Relaxed structures: P3121 Te(10-10) on C2/c SrSiO3(10-1)

7 cells of Te(10-10) on 2 of SrSiO3(10-1), with [1-21-6] along [101]; the film is strained by +4.3% and −4.0% in the plane and +0.5% along its normal. The learned potential PET-MAD placed the film on the substrate, for up to three pairs of terminations. DFT then relaxed up to 6 Å on each side of the interface, with the rest of the substrate held and the rest of the film rigid, and the same atoms of each slab alone.

The interface (O144Si48Sr48Te126), relaxed in r2SCAN+rVV10:
366
Lattice="0 13.0894 0 -14.2388 0 0 0 0 56" pbc="T T F"
O -11.587 4.014 6.696
O -4.468 4.014 6.696
O -13.34 10.55 6.694
O -6.22 10.55 6.694
Sr -12.642 2.084 7.685
Sr -5.522 2.084 7.685
Sr -12.271 8.631 7.685
Sr -5.152 8.631 7.685
Si -11.039 4.836 7.911
Si -3.92 4.836 7.911
Si -13.877 11.38 7.91
Si -6.758 11.38 7.91
O -9.38 4.779 8.134
O -2.261 4.779 8.134
O -8.417 11.328 8.139
O -1.297 11.328 8.139
O -11.391 6.376 8.244
O -4.271 6.376 8.244
O -13.519 12.918 8.239
O -6.4 12.918 8.239
O -7.634 2.725 8.377
O -0.515 2.725 8.377
O -10.158 9.27 8.371
O -3.038 9.27 8.371
Si -8.373 3.917 9.119
Si -1.254 3.917 9.119
Si -9.424 10.461 9.118
Si -2.305 10.461 9.118
Sr -8.786 0.608 9.258
Sr -1.666 0.608 9.258
O -11.639 3.989 9.27
O -4.52 3.989 9.27
Sr -9.015 7.15 9.256
Sr -1.896 7.15 9.256
O -13.276 10.532 9.267
O -6.157 10.532 9.267
O -11.314 1.468 9.868
O -4.195 1.468 9.868
O -13.6 8.012 9.865
O -6.481 8.012 9.865
O -7.612 5.027 9.987
O -0.492 5.027 9.987
O -10.189 11.567 9.988
O -3.07 11.567 9.988
O -9.336 3.101 10.227
O -2.216 3.101 10.227
O -8.46 9.644 10.225
O -1.341 9.644 10.225
Si -10.981 2.953 10.381
Si -3.862 2.953 10.381
Si -13.934 9.496 10.379
Si -6.815 9.496 10.379
Sr -12.579 5.887 10.687
Sr -5.459 5.887 10.687
Sr -12.34 12.432 10.687
Sr -5.221 12.432 10.687
O -7.762 0.153 11.346
O -0.643 0.153 11.346
O -10.038 6.697 11.346
O -2.918 6.697 11.346
O -11.345 3.55 11.81
O -4.226 3.55 11.81
O -13.573 10.095 11.808
O -6.454 10.095 11.808
Sr -8.838 4.478 12.396
Sr -1.718 4.478 12.396
Sr -8.961 11.023 12.396
Sr -1.841 11.023 12.396
Si -7.423 0.875 12.722
Si -0.303 0.875 12.722
Si -10.376 7.42 12.722
Si -3.256 7.42 12.722
O -12.887 0.754 12.907
O -5.767 0.754 12.907
O -12.031 7.298 12.907
O -4.912 7.298 12.907
O -7.795 2.378 13.101
O -0.676 2.378 13.101
O -13.779 5.364 13.062
O -6.659 5.364 13.062
O -10.003 8.922 13.101
O -2.884 8.922 13.101
O -11.139 11.909 13.062
O -4.02 11.909 13.062
Sr -12.459 3.199 13.941
Sr -5.339 3.199 13.941
Si -13.047 6.471 13.941
O -9.738 6.471 13.941
Si -5.928 6.471 13.941
O -2.618 6.471 13.941
Sr -12.459 9.743 13.941
Sr -5.339 9.743 13.941
Si -11.871 13.016 13.941
O -8.061 13.016 13.941
Si -4.751 13.016 13.941
O -0.942 13.016 13.941
O -11.139 1.034 14.819
O -4.02 1.034 14.819
O -10.003 4.02 14.781
O -2.884 4.02 14.781
O -13.779 7.578 14.819
O -6.659 7.578 14.819
O -7.795 10.565 14.781
O -0.676 10.565 14.781
O -12.031 5.644 14.975
O -4.912 5.644 14.975
O -12.887 12.189 14.975
O -5.767 12.189 14.975
Si -10.376 5.522 15.16
Si -3.256 5.522 15.16
Si -7.423 12.067 15.16
Si -0.303 12.067 15.16
Sr -8.961 1.92 15.485
Sr -1.841 1.92 15.485
Sr -8.838 8.464 15.485
Sr -1.718 8.464 15.485
O -13.582 2.791 16.1
O -6.463 2.791 16.1
O -11.336 9.335 16.1
O -4.216 9.335 16.1
O -10.022 6.254 16.533
O -2.903 6.254 16.533
O -7.776 12.799 16.533
O -0.657 12.799 16.533
Sr -12.398 0.581 17.148
Sr -5.278 0.581 17.148
Sr -12.52 7.125 17.148
Sr -5.401 7.125 17.148
Si -13.935 3.523 17.473
Si -6.816 3.523 17.473
Si -10.982 10.068 17.473
Si -3.863 10.068 17.473
O -8.471 3.401 17.658
O -1.352 3.401 17.658
O -9.327 9.946 17.658
O -2.208 9.946 17.658
O -10.219 1.466 17.813
O -3.1 1.466 17.813
O -7.579 8.011 17.813
O -0.46 8.011 17.813
O -13.563 5.025 17.852
O -6.443 5.025 17.852
O -11.355 11.57 17.852
O -4.236 11.57 17.852
O -13.297 2.574 18.692
Si -9.488 2.574 18.692
O -6.178 2.574 18.692
Si -2.368 2.574 18.692
Sr -8.899 5.846 18.692
Sr -1.78 5.846 18.692
O -11.621 9.118 18.692
Si -8.311 9.118 18.692
O -4.501 9.118 18.692
Si -1.192 9.118 18.692
Sr -8.899 12.391 18.692
Sr -1.78 12.391 18.692
O -13.563 0.122 19.532
O -6.443 0.122 19.532
O -11.355 6.667 19.532
O -4.236 6.667 19.532
O -10.219 3.681 19.57
O -3.1 3.681 19.57
O -7.579 10.226 19.57
O -0.46 10.226 19.57
O -8.471 1.747 19.726
O -1.352 1.747 19.726
O -9.327 8.291 19.726
O -2.208 8.291 19.726
Si -13.935 1.625 19.911
Si -6.816 1.625 19.911
Si -10.982 8.169 19.911
Si -3.863 8.169 19.911
Sr -5.288 4.577 20.246
Sr -12.514 11.12 20.248
Sr -5.405 11.118 20.242
Sr -12.398 4.58 20.254
O -7.843 5.503 20.85
O -0.628 5.527 20.811
O -9.984 12.047 20.834
O -2.937 12.045 20.788
O -13.578 2.352 21.282
O -6.472 2.355 21.286
O -11.327 8.889 21.293
O -4.213 8.892 21.288
Sr -1.901 3.174 21.897
Sr -8.782 9.7 21.94
Sr -1.666 9.71 21.934
Sr -9.014 3.177 21.953
Si -0.285 6.126 22.246
Si -3.29 12.662 22.212
Si -7.452 6.119 22.268
Si -10.349 12.656 22.26
O -12.882 5.96 22.44
O -5.804 5.955 22.383
O -11.997 12.491 22.402
O -4.932 12.518 22.401
O -4.04 4.054 22.589
O -13.741 10.574 22.64
O -6.645 10.58 22.625
O -2.943 1.063 22.7
O -11.187 4.008 22.71
O -10.032 1.052 22.78
O -7.763 7.607 22.784
O -0.619 7.609 22.762
O -0.971 5.094 23.345
O -2.619 11.637 23.325
Sr -12.542 1.891 23.376
Sr -5.451 1.898 23.391
O -8.096 5.101 23.405
Sr -12.33 8.43 23.413
Sr -5.264 8.455 23.388
O -9.699 11.622 23.38
Si -4.808 5.15 23.468
Si -12.973 11.683 23.501
Si -5.905 11.699 23.501
Si -11.93 5.146 23.562
O -0.665 2.637 24.186
O -4.081 6.353 24.208
O -6.66 12.884 24.243
O -7.82 2.679 24.294
O -11.162 6.327 24.299
O -2.865 9.236 24.28
O -13.696 12.876 24.258
O -5.802 4.271 24.445
O -9.945 9.217 24.387
O -11.958 10.823 24.487
O -4.878 10.845 24.476
Si -0.401 4.157 24.627
O -12.986 4.34 24.558
Si -7.451 4.199 24.691
Si -10.306 10.754 24.689
Si -3.223 10.761 24.655
Sr -1.592 0.458 24.853
Sr -2.013 7.03 24.948
Sr -8.722 0.524 25.049
Sr -9.048 6.965 25.097
O -1.133 4.8 25.868
O -9.772 11.567 25.942
O -2.656 11.554 25.887
O -7.938 4.947 25.981
Te -6.558 2.369 27.618
Te -4.502 7.927 27.613
Te -8.717 9.878 27.609
Te -10.917 4.393 27.703
Te -12.897 11.848 27.739
Te -0.455 6.159 27.828
Te -2.668 0.427 27.975
Te -10.031 1.87 28.497
Te -3.776 5.422 28.646
Te -12.026 9.337 28.598
Te -5.936 12.941 28.639
Te -7.932 7.396 28.652
Te -13.972 3.551 28.778
Te -1.724 10.96 28.886
Te -6.165 4.278 29.645
Te -8.357 11.831 29.614
Te -12.374 0.663 29.718
Te -10.324 6.256 29.71
Te -4.163 9.826 29.684
Te -2.141 2.434 29.835
Te -0.062 8.09 29.838
Te -5.03 1.538 31.621
Te -9.062 3.418 31.631
Te -13.144 5.292 31.622
Te -2.969 7.147 31.611
Te -7.059 9.023 31.64
Te -11.121 10.895 31.639
Te -0.932 12.757 31.615
Te -8.282 0.88 32.592
Te -12.35 2.749 32.592
Te -2.18 4.619 32.592
Te -6.248 6.489 32.592
Te -10.316 8.359 32.592
Te -0.145 10.229 32.592
Te -4.214 12.099 32.592
Te -0.423 1.57 33.697
Te -4.491 3.44 33.697
Te -8.559 5.31 33.697
Te -12.627 7.18 33.697
Te -2.457 9.05 33.697
Te -6.525 10.92 33.697
Te -10.593 12.79 33.697
Te -3.071 0.62 35.525
Te -7.139 2.49 35.525
Te -11.207 4.36 35.525
Te -1.037 6.23 35.525
Te -5.105 8.1 35.525
Te -9.173 9.97 35.525
Te -13.241 11.839 35.525
Te -10.316 1.814 36.48
Te -0.145 3.684 36.48
Te -4.214 5.554 36.48
Te -8.282 7.424 36.48
Te -12.35 9.294 36.48
Te -2.18 11.164 36.48
Te -6.248 13.034 36.48
Te -12.627 0.635 37.585
Te -2.457 2.505 37.585
Te -6.525 4.375 37.585
Te -10.593 6.245 37.585
Te -0.423 8.115 37.585
Te -4.491 9.985 37.585
Te -8.559 11.855 37.585
Te -5.105 1.555 39.413
Te -9.173 3.425 39.413
Te -13.241 5.295 39.413
Te -3.071 7.165 39.413
Te -7.139 9.035 39.413
Te -11.207 10.905 39.413
Te -1.037 12.774 39.413
Te -8.282 0.88 40.368
Te -12.35 2.749 40.368
Te -2.18 4.619 40.368
Te -6.248 6.489 40.368
Te -10.316 8.359 40.368
Te -0.145 10.229 40.368
Te -4.214 12.099 40.368
Te -0.423 1.57 41.473
Te -4.491 3.44 41.473
Te -8.559 5.31 41.473
Te -12.627 7.18 41.473
Te -2.457 9.05 41.473
Te -6.525 10.92 41.473
Te -10.593 12.79 41.473
Te -3.071 0.62 43.301
Te -7.139 2.49 43.301
Te -11.207 4.36 43.301
Te -1.037 6.23 43.301
Te -5.105 8.1 43.301
Te -9.173 9.97 43.301
Te -13.241 11.839 43.301
Te -10.316 1.814 44.256
Te -0.145 3.684 44.256
Te -4.214 5.554 44.256
Te -8.282 7.424 44.256
Te -12.35 9.294 44.256
Te -2.18 11.164 44.256
Te -6.248 13.034 44.256
Te -12.723 0.686 45.303
Te -2.553 2.556 45.303
Te -6.621 4.426 45.303
Te -10.689 6.296 45.303
Te -0.519 8.166 45.303
Te -4.587 10.036 45.303
Te -8.655 11.906 45.303
Te -5.502 1.616 47.237
Te -9.57 3.486 47.237
Te -13.638 5.356 47.237
Te -3.467 7.226 47.237
Te -7.536 9.096 47.237
Te -11.604 10.966 47.237
Te -1.433 12.836 47.237
Te -8.78 0.972 48.357
Te -12.848 2.842 48.357
Te -2.678 4.712 48.357
Te -6.746 6.582 48.357
Te -10.814 8.451 48.357
Te -0.643 10.321 48.357
Te -4.712 12.191 48.357
Te -0.963 1.655 49.246
Te -5.031 3.525 49.246
Te -9.099 5.395 49.246
Te -13.167 7.265 49.246
Te -2.997 9.135 49.246
Te -7.065 11.005 49.246
Te -11.133 12.875 49.246

The strained slab of P3121 Te(10-10) alone (Te126), relaxed in r2SCAN+rVV10:
126
Lattice="0 13.0894 0 -14.2388 0 0 0 0 35.84" pbc="T T F"
Te -2.632 0.559 7.152
Te -6.701 2.431 7.152
Te -10.769 4.3 7.153
Te -0.598 6.169 7.153
Te -4.666 8.04 7.153
Te -8.735 9.91 7.153
Te -12.802 11.779 7.153
Te -10.028 1.792 8.11
Te -14.096 3.659 8.111
Te -3.926 5.531 8.11
Te -7.993 7.401 8.11
Te -12.061 9.27 8.111
Te -1.89 11.14 8.11
Te -5.96 13.011 8.109
Te -12.408 0.611 9.156
Te -2.238 2.48 9.156
Te -6.307 4.352 9.155
Te -10.374 6.221 9.155
Te -0.204 8.09 9.155
Te -4.271 9.961 9.155
Te -8.34 11.831 9.156
Te -5.17 1.552 11.086
Te -9.238 3.422 11.085
Te -13.306 5.293 11.085
Te -3.136 7.162 11.085
Te -7.204 9.032 11.085
Te -11.272 10.902 11.085
Te -1.101 12.772 11.085
Te -8.479 0.883 12.061
Te -12.548 2.753 12.061
Te -2.377 4.623 12.061
Te -6.445 6.493 12.061
Te -10.514 8.363 12.061
Te -0.343 10.233 12.061
Te -4.411 12.103 12.061
Te -0.62 1.574 13.165
Te -4.688 3.444 13.165
Te -8.757 5.314 13.165
Te -12.825 7.184 13.165
Te -2.654 9.054 13.165
Te -6.722 10.924 13.165
Te -10.791 12.794 13.165
Te -3.268 0.624 14.994
Te -7.337 2.494 14.994
Te -11.405 4.364 14.994
Te -1.234 6.234 14.994
Te -5.302 8.104 14.994
Te -9.371 9.973 14.994
Te -13.439 11.843 14.994
Te -10.514 1.818 15.949
Te -0.343 3.688 15.949
Te -4.411 5.558 15.949
Te -8.479 7.428 15.949
Te -12.548 9.298 15.949
Te -2.377 11.168 15.949
Te -6.445 13.038 15.949
Te -12.825 0.639 17.053
Te -2.654 2.509 17.053
Te -6.722 4.379 17.053
Te -10.791 6.249 17.053
Te -0.62 8.119 17.053
Te -4.688 9.989 17.053
Te -8.757 11.859 17.053
Te -5.302 1.559 18.882
Te -9.371 3.429 18.882
Te -13.439 5.299 18.882
Te -3.268 7.168 18.882
Te -7.337 9.038 18.882
Te -11.405 10.908 18.882
Te -1.234 12.778 18.882
Te -8.479 0.883 19.837
Te -12.548 2.753 19.837
Te -2.377 4.623 19.837
Te -6.445 6.493 19.837
Te -10.514 8.363 19.837
Te -0.343 10.233 19.837
Te -4.411 12.103 19.837
Te -0.62 1.574 20.941
Te -4.688 3.444 20.941
Te -8.757 5.314 20.941
Te -12.825 7.184 20.941
Te -2.654 9.054 20.941
Te -6.722 10.924 20.941
Te -10.791 12.794 20.941
Te -3.268 0.624 22.77
Te -7.337 2.494 22.77
Te -11.405 4.364 22.77
Te -1.234 6.234 22.77
Te -5.302 8.104 22.77
Te -9.371 9.973 22.77
Te -13.439 11.843 22.77
Te -10.514 1.818 23.725
Te -0.343 3.688 23.725
Te -4.411 5.558 23.725
Te -8.479 7.428 23.725
Te -12.548 9.298 23.725
Te -2.377 11.168 23.725
Te -6.445 13.038 23.725
Te -12.921 0.69 24.771
Te -2.75 2.56 24.771
Te -6.818 4.43 24.771
Te -10.887 6.3 24.771
Te -0.716 8.17 24.771
Te -4.784 10.04 24.771
Te -8.852 11.91 24.771
Te -5.699 1.62 26.706
Te -9.767 3.49 26.706
Te -13.835 5.36 26.706
Te -3.665 7.23 26.706
Te -7.733 9.1 26.706
Te -11.801 10.97 26.706
Te -1.631 12.84 26.706
Te -8.977 0.976 27.826
Te -13.046 2.845 27.826
Te -2.875 4.715 27.826
Te -6.943 6.585 27.826
Te -11.012 8.455 27.826
Te -0.841 10.325 27.826
Te -4.909 12.195 27.826
Te -1.16 1.659 28.715
Te -5.229 3.529 28.715
Te -9.297 5.399 28.715
Te -13.365 7.269 28.715
Te -3.195 9.139 28.715
Te -7.263 11.008 28.715
Te -11.331 12.878 28.715
